Relaxed surfaces of TiMo3N3 (Pm-3m)

Miller indices refer to the conventional cell with roughly a = 4.2 Å. A slab's termination, or an adsorbate's site, needn't be the most stable one. Unless it was free, the lattice is the bulk crystal's, which may come from another functional.

A (100) slab (6 Mo, 6 N and 2 Ti atoms), relaxed in RPBE with the first 7 atoms held:
14
Lattice="4.259 0 0 0 4.259 0 0 0 21.0885" pbc="T T F"
N 0 0 9.48
Mo 2.13 0 9.48
Mo 0 2.13 9.48
Ti 0 0 11.609
N 2.13 0 11.609
N 0 2.13 11.609
Mo 2.13 2.13 11.609
N 2.13 0 7.267
N 0 2.13 7.267
Ti 0 0 7.502
Mo 2.13 2.13 7.495
Mo 2.13 0 13.596
Mo 0 2.13 13.596
N 0 0 13.904

A (100) slab (6 Mo, 6 N and 2 Ti atoms), relaxed in RPBE with the first 7 atoms held:
14
Lattice="4.259 0 0 0 4.259 0 0 0 21.0885" pbc="T T F"
N 2.13 0 6.017
N 0 2.13 6.017
Mo 2.13 2.13 6.245
Ti 0 0 6.252
N 0 0 8.23
Mo 2.13 0 8.23
Mo 0 2.13 8.23
N 2.13 0 10.397
N 0 2.13 10.397
Ti 0 0 10.521
Mo 2.13 2.13 10.499
Mo 2.13 0 12.419
Mo 0 2.13 12.419
N 0 0 12.741

A (100) slab (6 Mo, 6 N and 2 Ti atoms), relaxed in RPBE with the first 7 atoms held:
14
Lattice="4.259 0 0 0 4.259 0 0 0 21.0885" pbc="T T F"
N 0 0 5.934
Mo 2.13 0 6.242
Mo 0 2.13 6.242
Ti 0 0 8.23
N 2.13 0 8.23
N 0 2.13 8.23
Mo 2.13 2.13 8.23
N 0 0 10.353
Mo 2.13 0 10.487
Mo 0 2.13 10.487
Ti 0 0 12.385
Mo 2.13 2.13 12.431
N 2.13 0 12.651
N 0 2.13 12.651

A (100) slab with H added as an adsorbate (1 H, 12 Mo, 12 N and 4 Ti atoms), relaxed in RPBE with the first 14 atoms held:
29
Lattice="4.259 4.259 0 -4.259 4.259 0 0 0 21.0885" pbc="T T F"
N 0 2.13 6.017
N -2.13 4.259 6.017
N 2.13 4.259 6.017
N 0 6.389 6.017
Mo -2.13 2.13 6.245
Mo 2.13 2.13 6.245
Ti 0 0 6.252
Ti 0 4.259 6.252
N 0 0 8.23
Mo 0 2.13 8.23
Mo -2.13 4.259 8.23
N 0 4.259 8.23
Mo 2.13 4.259 8.23
Mo 0 6.389 8.23
N 0.017 2.13 10.397
N -2.146 4.261 10.398
N 2.113 4.257 10.398
N 0.012 6.389 10.4
Mo -2.114 2.13 10.482
Ti -0.021 4.261 10.503
Ti 4.238 4.257 10.503
Mo -2.115 6.389 10.501
Mo -0.018 2.13 12.427
Mo -2.138 4.225 12.429
Mo 2.121 4.293 12.429
Mo 0.047 6.389 12.431
N -0.01 4.257 12.726
N 4.249 4.261 12.726
H 2.107 6.389 12.928

A (100) slab with H added as an adsorbate (1 H, 12 Mo, 12 N and 4 Ti atoms), relaxed in RPBE with the first 14 atoms held:
29
Lattice="4.259 4.259 0 -4.259 4.259 0 0 0 21.0885" pbc="T T F"
N 0 0 5.934
N 0 4.259 5.934
Mo 0 2.13 6.242
Mo -2.13 4.259 6.242
Mo 2.13 4.259 6.242
Mo 0 6.389 6.242
Ti 0 0 8.23
Mo -2.13 2.13 8.23
N 0 2.13 8.23
Mo 2.13 2.13 8.23
N -2.13 4.259 8.23
Ti 0 4.259 8.23
N 2.13 4.259 8.23
N 0 6.389 8.23
N 0 0 10.363
N 0 4.259 10.363
Mo 0.003 2.13 10.501
Mo -2.129 4.262 10.501
Mo 2.13 4.255 10.503
Mo -0.004 6.389 10.503
Ti 0.002 4.261 12.4
Ti 4.257 4.257 12.4
Mo 2.129 6.388 12.443
Mo 2.13 2.13 12.499
N -0.024 2.129 12.63
N -2.13 4.235 12.63
N 2.129 4.282 12.635
N 0.023 6.388 12.635
H 2.128 2.128 14.233

A (100) slab with N added as an adsorbate (12 Mo, 13 N and 4 Ti atoms), relaxed in RPBE with the first 14 atoms held:
29
Lattice="4.259 4.259 0 -4.259 4.259 0 0 0 21.0885" pbc="T T F"
N 0 2.13 6.017
N -2.13 4.259 6.017
N 2.13 4.259 6.017
N 0 6.389 6.017
Mo -2.13 2.13 6.245
Mo 2.13 2.13 6.245
Ti 0 0 6.252
Ti 0 4.259 6.252
N 0 0 8.23
Mo 0 2.13 8.23
Mo -2.13 4.259 8.23
N 0 4.259 8.23
Mo 2.13 4.259 8.23
Mo 0 6.389 8.23
N 0.01 2.13 10.408
Mo 2.126 2.13 10.355
N 2.126 4.245 10.408
N -2.133 4.273 10.408
N -0.018 6.389 10.408
Mo 2.125 6.389 10.411
Ti -0.001 4.262 10.547
Ti -0.001 8.515 10.547
Mo -0.184 2.13 12.45
Mo -2.126 4.073 12.453
Mo 2.133 4.445 12.453
Mo 0.188 6.389 12.455
N 0.002 0.001 12.719
N 0.002 4.258 12.719
N 2.123 6.389 13.383

A (100) slab (12 Mo, 12 N and 4 Ti atoms), relaxed in RPBE with the first 14 atoms held:
28
Lattice="4.259 4.259 0 -4.259 4.259 0 0 0 21.0885" pbc="T T F"
N 0 2.13 6.017
N -2.13 4.259 6.017
N 2.13 4.259 6.017
N 0 6.389 6.017
Mo -2.13 2.13 6.245
Mo 2.13 2.13 6.245
Ti 0 0 6.252
Ti 0 4.259 6.252
N 0 0 8.23
Mo 0 2.13 8.23
Mo -2.13 4.259 8.23
N 0 4.259 8.23
Mo 2.13 4.259 8.23
Mo 0 6.389 8.23
N 0 2.13 10.399
N -2.13 4.259 10.399
N 2.129 4.259 10.399
N 0 6.389 10.399
Ti 0 0 10.527
Mo -2.13 2.13 10.506
Mo 2.129 2.13 10.507
Ti 0 4.259 10.527
Mo 0 2.13 12.423
Mo -2.129 4.259 12.423
Mo 2.13 4.259 12.423
Mo -0.001 6.389 12.424
N 0.001 0 12.746
N 0.001 4.259 12.746
